Relaxed surfaces of Ca2Rh9Li3As7 (P-6)

Miller indices refer to the conventional cell with roughly a = 9.9 Å, c = 3.9 Å. A slab's termination, or an adsorbate's site, needn't be the most stable one. Unless it was free, the lattice is the bulk crystal's, which may come from another functional.

A (0001) slab (21 As, 6 Ca, 9 Li and 27 Rh atoms), relaxed in r2SCAN+rVV10 with the first 21 atoms held:
63
Lattice="9.8889 0 0 -4.9445 8.564 0 0 0 24.7847" pbc="T T F"
Ca 0 0 11.416
Rh 6.87 1.502 11.416
Rh 2.81 1.864 11.416
As 4.944 2.855 11.416
Rh -0.941 3.368 11.416
As 1.43 3.883 11.416
Rh 5.153 5.198 11.416
As -2.297 5.384 11.416
Rh 2.498 6.065 11.416
Rh -1.557 7.695 11.416
As 0.866 7.861 11.416
As 2.389 0.361 13.369
Li 4.855 0.94 13.369
As 8.382 1.889 13.369
Rh 0.912 2.445 13.369
Li 6.647 3.735 13.369
Li 3.331 3.889 13.369
Ca 0 5.709 13.369
As 4.062 6.314 13.369
Rh -3.283 6.552 13.369
Rh 2.371 8.131 13.369
As 4.944 2.855 6.901
As 1.042 3.781 7.385
As -2.191 5.771 7.385
As 1.149 7.576 7.385
Ca 0 0 7.522
Rh 6.558 1.343 7.644
Rh 2.828 2.213 7.644
Rh 5.447 5.008 7.644
Rh -1.327 3.566 7.734
Rh 2.52 5.632 7.734
Rh -1.193 7.931 7.734
As 2.409 0.544 9.408
As 8.213 1.814 9.408
Rh 0.728 2.404 9.42
As 4.211 6.206 9.408
Rh -3.226 6.732 9.42
Rh 2.499 7.992 9.42
Ca 0 5.709 9.467
Li 4.911 0.989 9.589
Li 3.345 3.817 9.589
Li 6.577 3.759 9.589
Ca 0 0 15.289
Rh 6.882 1.524 15.298
Rh 2.824 1.842 15.298
As 1.402 3.843 15.342
Rh 5.128 5.198 15.298
As -2.317 5.428 15.342
As 0.915 7.856 15.342
As 4.944 2.855 15.372
Rh -0.978 3.415 15.364
Rh 2.476 6.01 15.364
Rh -1.498 7.704 15.364
Li 4.873 0.897 17.106
Rh 0.798 2.227 17.08
Li 6.676 3.772 17.106
Li 3.284 3.896 17.106
Rh -3.415 6.76 17.08
Rh 2.617 8.142 17.08
Ca 0 5.709 17.221
As 2.37 0.414 17.318
As 8.346 1.845 17.318
As 4.118 6.305 17.318

A (12-31) slab (35 As, 10 Ca, 15 Li and 45 Rh atoms), relaxed in r2SCAN+rVV10 with the first 33 atoms held:
105
Lattice="10.6323 0 0 -1.729 12.483 0 0 0 26.5552" pbc="T T F"
As 0.75 5.663 11.207
Rh 1.995 7.848 11.234
As 4.375 3.574 11.337
Rh 5.483 5.813 11.384
As 10.529 0.014 11.568
As 8.274 3.251 12.495
As 8.903 8.566 12.617
As 2.169 12.237 12.602
Rh 4.435 8.041 12.685
Li 8.103 5.955 12.786
Li 0.572 10.036 12.794
As 5.635 10.211 12.754
Ca 6.751 0.685 13.032
Rh 0.062 7.123 13.116
Rh 3.698 2.14 13.247
Rh 6.02 3.784 13.226
Rh -0.241 4.356 13.165
Rh 1.629 0.278 13.351
Rh 9.792 1.583 13.39
Ca 2.87 5.286 13.448
Li 8.12 11.029 13.517
As 2.185 8.306 13.7
Rh 3.429 10.491 13.727
As 5.809 6.217 13.829
Rh 6.918 8.456 13.876
As 1.332 2.657 14.061
As 9.709 5.894 14.987
As 5.332 2.397 15.094
As -0.294 11.209 15.109
As 8.799 0.371 15.247
Rh 5.87 10.684 15.177
Li 3.736 0.196 15.286
Li -1.095 8.598 15.278
As 6.116 3.155 7.538
As 3.707 10.47 7.503
Li 5.252 0.67 7.655
As -0.769 7.009 7.664
Li 8.345 4.814 7.767
As 2.699 4.864 7.808
Ca 2.145 7.885 7.97
Rh 1.556 2.723 8.135
Rh 7.886 1.839 8.208
Li 5.306 5.93 8.328
Rh 1.519 11.053 8.326
Rh 5.687 11.592 8.271
Rh -0.762 9.281 8.371
Ca -1.687 12.46 8.401
Rh 7.71 7.553 8.54
Rh 5.159 8.897 8.59
Rh 0.505 5.288 8.741
As 2.997 0.933 8.848
As 9.933 2.996 8.78
Rh 4.182 3.216 8.822
As 7.4 9.918 8.998
As 6.833 0.614 10.005
As 7.418 5.849 10.043
As 0.771 9.603 10.123
Rh 2.982 5.359 10.208
As 4.178 7.524 10.233
Li 6.673 3.311 10.278
Li -0.885 7.395 10.338
Ca 3.603 10.517 10.532
Rh 9.256 4.48 10.635
Rh 4.596 1.195 10.74
Rh 8.981 1.698 10.683
Rh 0.541 11.991 10.735
Rh 9.098 10.14 10.862
Rh 6.632 11.435 10.929
Ca 1.451 2.631 10.997
Li 6.706 8.428 11.012
Ca 8.179 3.347 15.573
Rh 1.163 6.988 15.647
Rh 1.477 9.756 15.618
Rh 5.158 4.77 15.711
Rh 7.465 6.44 15.76
Rh 3.069 2.889 15.88
Rh 0.565 4.197 15.915
Ca 4.293 7.889 15.968
Rh 6.579 0.605 16.149
Li 0.691 1.206 16.059
As 3.623 10.943 16.164
As 7.227 8.886 16.287
Rh 8.331 11.097 16.29
As 2.722 5.232 16.585
Rh 9.006 0.832 17.647
As 0.529 8.625 17.555
As 6.756 5.136 17.687
As 2.965 1.42 17.782
Li 5.158 2.885 17.776
Li 0.389 11.233 17.781
As -0.395 3.008 17.86
Rh 2.879 9.592 18
Ca 9.656 6.035 18.06
Rh 6.484 7.593 18.127
Rh 8.845 9.092 18.1
Rh 2.973 12.369 18.055
Rh 4.476 5.686 18.158
Rh 2.105 6.96 18.18
As 6.768 1.128 18.541
Rh 7.924 3.232 18.476
Ca 5.734 10.588 18.524
Li 2.063 3.815 18.611
Rh 0.873 1.138 18.694
As 8.65 11.512 18.678
As 4.224 7.897 19.075

A (10-10) slab (14 As, 4 Ca, 6 Li and 18 Rh atoms), relaxed in r2SCAN+rVV10 with the first 19 atoms held:
42
Lattice="3.9059 0 0 0 9.8889 0 0 0 30.8389" pbc="T T F"
Rh 1.953 7.518 11.832
As 0 9.023 12.102
Rh 0 1.557 12.268
Rh 1.953 3.283 13.412
As 1.953 5.826 13.649
Rh 0 7.391 13.898
Ca 1.953 0 14.254
As 0 2.297 14.58
Rh 0 4.736 14.765
Li 1.953 6.558 16.074
As 0 8.459 16.08
Li 1.953 3.242 16.229
Rh 0 0.941 16.595
As 0 4.944 17.109
Rh 1.953 8.977 17.518
As 1.953 1.507 18.075
Rh 0 7.079 18.1
Rh 0 3.019 18.461
Li 1.953 5.034 19.023
Li 1.953 1.582 7.508
As 0 3.586 7.527
Li 1.953 8.231 7.711
Rh 0 5.785 8.421
As 0 9.883 8.36
Rh 1.953 3.967 8.986
Rh 0 2.1 9.49
As 1.953 6.493 9.571
Rh 0 8.072 9.878
Li 1.953 0.076 10.308
As 1.953 2.5 11.009
Ca 0 4.919 11.413
As 1.953 7.468 19.615
Ca 0 0.018 20.087
Rh 1.953 2.531 20.415
As 0 4.076 20.622
Rh 0 6.45 20.813
Rh 1.953 8.008 22.007
Rh 0 2.457 22.341
As 1.953 1.097 22.598
Ca 1.953 4.907 22.821
Rh 0 9.67 22.962
As 0 7.228 23.178

A (10-11) slab (21 As, 6 Ca, 9 Li and 27 Rh atoms), relaxed in r2SCAN+rVV10 with the first 21 atoms held:
63
Lattice="9.8889 0 0 4.9445 9.4127 0 0 0 25.0889" pbc="T T F"
Ca 9.889 1.621 11.064
Li 3.331 5.97 11.227
Li 6.647 5.829 11.291
Rh 3.387 0.83 11.424
As 5.811 0.981 11.355
Rh 10.801 4.656 11.826
As 8.382 4.15 12.057
Rh 12.387 8.76 12.101
As 7.592 8.14 12.383
Li 4.855 3.287 12.45
Rh 5.153 7.971 12.46
As 2.389 2.76 12.691
Rh 7.315 2.038 13.02
As 11.319 6.775 13.006
Rh 8.948 6.306 13.22
As 4.944 5.839 13.433
Rh 1.661 0.6 13.676
As 9.007 0.384 13.774
Rh 2.81 4.937 13.844
Rh 6.87 4.608 13.994
Ca 9.889 9.247 14.025
Li 3.336 4.912 7.739
Ca 4.92 9.303 7.693
As 10.834 8.629 7.818
Li 6.792 4.348 7.892
Rh 8.506 8.712 8.128
As 8.331 2.458 8.524
Rh 10.655 2.79 8.557
As 7.652 6.567 8.721
Rh 12.373 7.166 8.814
Li 4.904 1.585 8.949
Rh 5.254 6.35 9.043
As 2.414 1.142 9.125
As 11.255 5.111 9.328
Rh 7.326 0.422 9.384
As 4.927 4.135 9.643
Rh 8.914 4.7 9.697
Rh 6.641 8.403 10.103
Rh 2.8 3.349 10.259
As 13.997 8.172 10.265
Rh 6.843 2.974 10.438
Ca 9.885 7.577 10.474
Ca 9.903 3.254 14.585
Li 6.619 7.428 14.834
Li 13.237 7.587 14.84
As 5.838 2.617 14.936
Rh 3.411 2.471 15.034
Rh 10.804 6.308 15.357
As 8.438 5.772 15.592
Rh 7.41 0.914 15.675
Li 4.87 4.964 15.938
Rh 0.203 0.104 15.988
As 2.599 0.432 16.042
As 2.386 4.455 16.226
Rh 7.514 3.626 16.446
Rh 8.912 7.978 16.581
As 11.291 8.356 16.679
Rh 1.422 2.389 16.962
Rh 6.787 6.178 17.225
As 8.972 1.925 17.256
Rh 12.758 6.544 17.252
As 4.937 7.55 17.268
Ca 4.98 1.505 17.488

A (20-21) slab (28 As, 8 Ca, 12 Li and 36 Rh atoms), relaxed in r2SCAN+rVV10 with the first 30 atoms held:
84
Lattice="9.8889 0 0 4.9445 11.5917 0 0 0 26.7051" pbc="T T F"
Rh 7.443 0.786 11.606
Rh 12.699 6.641 11.552
Li 13.22 9.454 11.629
Rh 7.315 3.629 11.656
Li 6.647 9.34 11.734
Rh 6.87 6.374 11.795
As 2.648 0.283 12.065
Rh 0.209 0.146 12.19
Rh 10.801 8.387 12.603
Rh 1.661 2.462 12.721
Ca 9.889 5.264 12.808
As 9.007 2.286 12.881
As 8.382 7.976 12.978
As 11.319 10.766 13.076
Ca 4.944 1.839 13.289
As 5.811 4.745 13.281
Rh 3.387 4.622 13.393
Rh 8.948 10.385 13.424
Li 4.855 7.275 13.617
As 4.944 10.006 13.77
As 12.278 6.847 14.007
Rh 12.699 9.273 14.438
Li 8.275 0.495 14.515
Rh 7.443 3.418 14.492
Rh 7.315 6.261 14.542
Li 1.703 0.38 14.619
Rh 6.87 9.006 14.681
As 2.648 2.915 14.951
Rh 10.098 2.778 15.076
Rh 10.801 11.019 15.489
Li 5.033 2.042 7.555
As 10.878 10.996 7.612
As 4.936 4.659 7.923
Rh 8.556 11.125 7.865
As 2.585 1.619 8.353
Li 3.391 7.073 8.554
Rh 7.235 1.001 8.842
Rh 2.864 4.035 8.774
Li 6.653 6.756 8.77
Rh 6.836 3.779 8.964
Rh 12.389 9.808 8.981
As 7.643 9.265 9.095
Rh 5.244 9.142 9.474
Ca 9.874 2.609 9.789
Rh 6.66 11.477 9.833
Rh 10.735 5.589 9.911
As 14.012 11.277 9.966
As 8.346 5.308 10.094
As 11.267 8.027 10.079
As 5.818 2.114 10.376
Ca 9.907 10.737 10.425
Rh 8.931 7.725 10.531
Rh 3.429 2.059 10.608
Li 4.865 4.644 10.708
As 4.949 7.268 10.749
As 2.386 4.213 11.16
Rh 11.581 5.108 15.589
Ca 9.906 7.88 15.69
As 8.954 4.877 15.784
As 8.381 10.589 15.85
As 6.398 1.826 15.958
Rh 4.006 1.365 16.192
Ca 4.887 4.509 16.182
As 5.812 7.409 16.188
Rh 3.374 7.32 16.353
Li 4.897 9.959 16.456
As 9.914 1.13 16.85
As 12.303 9.592 16.88
Rh 7.763 0.333 17.265
Rh 7.496 8.882 17.355
Rh 1.973 0.03 17.531
Li 1.667 3.083 17.504
Rh 7.35 6.062 17.482
Li 8.287 3.194 17.616
Rh 10.029 5.606 17.759
As 2.536 5.664 17.915
Rh 5.823 2.186 18.222
Rh 11.366 7.937 18.281
Ca 9.897 10.606 18.537
As 3.483 1.706 18.583
As 8.993 7.596 18.671
As 6.254 4.444 18.864
Rh 3.921 4.048 18.964
Ca 4.917 7.178 18.953

A (10-10) slab (14 As, 4 Ca, 6 Li and 18 Rh atoms), relaxed in r2SCAN+rVV10 with the first 22 atoms held:
42
Lattice="3.9059 0 0 0 9.8889 0 0 0 32.3028" pbc="T T F"
Rh 1.953 7.518 11.832
As 0 9.023 12.102
Rh 0 1.557 12.268
Rh 1.953 3.283 13.412
As 1.953 5.826 13.649
Rh 0 7.391 13.898
Ca 1.953 0 14.254
As 0 2.297 14.58
Rh 0 4.736 14.765
Li 1.953 6.558 16.074
As 0 8.459 16.08
Li 1.953 3.242 16.229
Rh 0 0.941 16.595
As 0 4.944 17.109
Rh 1.953 8.977 17.518
As 1.953 1.507 18.075
Rh 0 7.079 18.1
Rh 0 3.019 18.461
Li 1.953 5.034 19.023
As 1.953 7.5 19.602
Ca 0 0 19.963
Rh 1.953 2.573 20.396
Li 1.953 1.561 7.436
As 0 3.546 7.526
As 0 9.833 8.388
Rh 0 5.689 8.578
Rh 1.953 3.841 8.96
Rh 0 2.013 9.482
As 1.953 6.672 9.471
Rh 0 8.082 9.891
Li 1.953 0.056 10.325
As 1.953 2.48 11.013
Ca 0 4.941 11.381
As 0 4.095 20.61
Rh 0 6.466 20.818
Rh 1.953 7.995 22
Rh 0 2.479 22.328
As 1.953 1.161 22.621
Ca 1.953 4.894 22.808
Rh 0 9.696 22.887
As 0 7.236 23.219
Li 1.953 8.94 24.46

A (21-31) slab (35 As, 10 Ca, 15 Li and 45 Rh atoms), relaxed in r2SCAN+rVV10 with the first 37 atoms held:
105
Lattice="10.6323 0 0 1.729 12.483 0 0 0 27.197" pbc="T T F"
Rh 2.604 10.424 11.399
Rh 10.796 11.883 11.507
Ca 2.446 7.245 11.619
As 0.685 0.429 11.712
As 2.358 4.215 11.72
Rh 6.584 0.613 11.851
Li 3.964 2.022 11.91
Li 8.546 10.246 11.948
As 6.328 11.846 12.035
As 6.258 3.078 12.11
Rh 4.612 4.977 12.21
Rh 10.038 7.654 12.495
Rh 10.874 4.949 12.784
Rh 1.373 2.419 13.057
Rh 5.5 7.544 13.059
As 3.865 9.403 13.207
As 7.865 8.387 13.528
Li 4.027 12.109 13.492
Ca 7.763 5.286 13.696
Rh 6.134 10.182 13.687
As 9.596 12.08 13.668
Rh 10.073 0.584 13.891
Rh 7.632 2.043 13.999
Ca 11.644 9.888 14.111
As 9.882 3.072 14.204
As 11.556 6.858 14.212
Rh 5.149 3.256 14.344
Li 5.382 0.406 14.44
Li 2.529 4.665 14.403
As 3.164 2.006 14.527
As 4.823 5.721 14.603
Rh 3.177 7.62 14.702
Rh 8.603 10.297 14.987
Rh 9.439 7.592 15.276
Rh 10.571 5.062 15.55
Rh 4.065 10.187 15.552
As 2.43 12.046 15.7
Rh 1.991 2.076 7.673
Rh 4.643 12.033 7.988
As 6.847 4.052 8.278
Rh 5.854 9.682 8.253
Li 6.648 6.838 8.373
Rh 8.504 2.214 8.465
As 10.709 3.176 8.516
Ca 1.736 12.465 8.65
As 1.882 6.839 8.683
Rh 9.012 4.883 8.879
Ca 3.865 4.544 9.004
As 3.782 1.495 9.136
Rh 4.028 7.792 9.065
Rh 1.547 9.149 9.152
Li 9.995 7.555 9.264
As 7.809 9.088 9.285
As 3.749 10.219 9.264
Rh 9.728 10.45 9.417
Li 7.076 11.802 9.363
As 7.673 0.351 9.642
Rh 5.97 2.309 9.702
Rh 0.912 5.044 9.944
Rh 1.642 2.331 10.296
Rh 6.935 4.872 10.616
Rh 4.533 12.323 10.643
As 5.322 6.713 10.704
As 9.342 5.796 11.033
Li 5.547 9.484 10.975
Rh 7.583 7.532 11.132
Ca 9.203 2.652 11.212
As 10.997 9.424 11.181
Li 0.856 2.283 16.013
Rh 2.986 0.292 16.127
As 6.457 11.026 16.055
As 6.421 2.253 16.185
Ca 6.334 7.93 16.169
Rh 8.627 3.248 16.431
Rh 6.169 4.67 16.484
Ca 8.47 0.07 16.611
As 8.507 5.741 16.672
As 10.098 9.528 16.732
Li 3.941 3.09 16.916
Rh 3.696 5.878 16.863
Li 1.084 7.328 16.896
As 1.662 4.73 17.134
As 3.395 8.374 17.06
Rh 1.762 10.217 17.124
Rh 5.407 0.505 17.579
Rh 7.95 10.245 17.849
Rh 0.866 0.318 18.01
Rh 9.25 7.747 18.129
As 9.862 2.225 18.288
As 3.16 1.201 18.389
Rh 1.509 2.924 18.535
Li 10.057 4.971 18.573
Rh 7.152 6.077 18.574
As 5.028 5.009 18.726
Ca 4.938 10.65 18.744
Rh 4.806 7.522 18.798
Ca 6.933 2.734 19.073
As 7.024 8.381 19.169
As 8.649 12.155 19.211
Rh 2.354 8.594 19.271
Rh 9.169 0.251 19.461
Li 2.529 5.642 19.496
Li 10.24 9.939 19.452
As 1.94 10.983 19.478
As 11.052 7.393 19.562

A (11-21) slab (28 As, 8 Ca, 12 Li and 36 Rh atoms), relaxed in r2SCAN+rVV10 with the first 32 atoms held:
84
Lattice="10.6323 0 0 -3.1639 10.1507 0 0 0 27.2959" pbc="T T F"
Rh 6.02 2.499 11.524
Rh -0.241 3.068 11.605
Li 8.103 4.711 11.63
Rh 4.435 6.758 12.045
As 1.332 1.201 12.056
Ca 2.87 3.9 12.107
As -1.729 7.284 12.107
Rh 0.062 5.763 12.237
Li 0.572 8.666 12.64
As 5.635 8.845 12.644
As 5.809 4.709 12.706
As 5.332 0.695 12.994
As 2.185 6.766 13.093
Rh 6.918 6.869 13.301
Ca 8.186 1.492 13.64
Li -2.512 9.45 13.585
As -0.923 4.111 13.749
Rh 3.429 8.878 13.656
Rh 3.064 1.02 13.849
Rh 0.595 2.275 14.207
Rh 5.132 2.85 14.205
Rh 7.455 4.449 14.589
Rh 1.194 5.018 14.67
Li -1.095 6.661 14.695
As 2.767 3.151 15.121
Rh 5.87 8.709 15.11
Ca 4.305 5.851 15.172
As -0.294 9.234 15.172
Rh 1.497 7.713 15.302
Li 5.171 0.465 15.705
As 10.234 0.644 15.709
As 7.244 6.659 15.77
As 6.844 0.171 7.592
Ca 2.103 7.732 7.632
Rh 7.733 7.4 7.972
Rh 5.146 8.545 8.267
Rh -0.895 9.177 8.266
Li 6.68 2.74 8.434
Rh 4.641 0.539 8.518
Rh 8.797 1.101 8.647
As 7.458 5.267 8.773
Ca 1.445 1.936 8.988
As 7.332 9.502 8.987
Rh 9.245 3.828 9.233
Rh 2.971 4.608 9.327
As 4.183 6.779 9.517
As 4.432 2.709 9.607
Li -0.93 6.725 9.599
As 0.688 4.782 10.02
As 0.728 8.888 9.953
Rh 5.587 4.923 10.188
Rh 1.975 6.896 10.53
Li 6.724 7.486 10.509
Ca 3.598 9.657 10.555
As 8.253 2.177 10.681
Rh -1.525 9.243 10.865
Rh 3.707 0.918 11.126
Rh 9.795 0.333 11.159
As 6.771 2.662 16.069
As 3.635 8.709 16.129
Rh -2.302 8.81 16.273
Rh 8.003 0.649 16.635
Li 2.126 1.25 16.685
Ca -0.97 3.474 16.701
Rh 4.536 2.929 16.938
As 0.562 6.069 16.928
Rh 2.054 4.195 17.257
Rh 6.566 4.837 17.324
Rh 2.84 6.923 17.548
Rh -1.766 6.429 17.67
Li 0.39 8.552 17.779
Rh 10.431 0.503 18.119
As 4.247 5.095 18.13
Ca 5.783 7.77 18.298
Rh 2.943 9.613 18.284
As 4.393 1.041 18.405
Li 6.616 2.455 18.72
As -1.957 8.693 18.68
As 0.977 2.607 18.83
As 8.184 0.504 19.085
As 8.27 4.638 19.074
Rh 2.285 0.601 19.212
Rh 9.289 2.59 19.471
Li 3.361 3.167 19.552
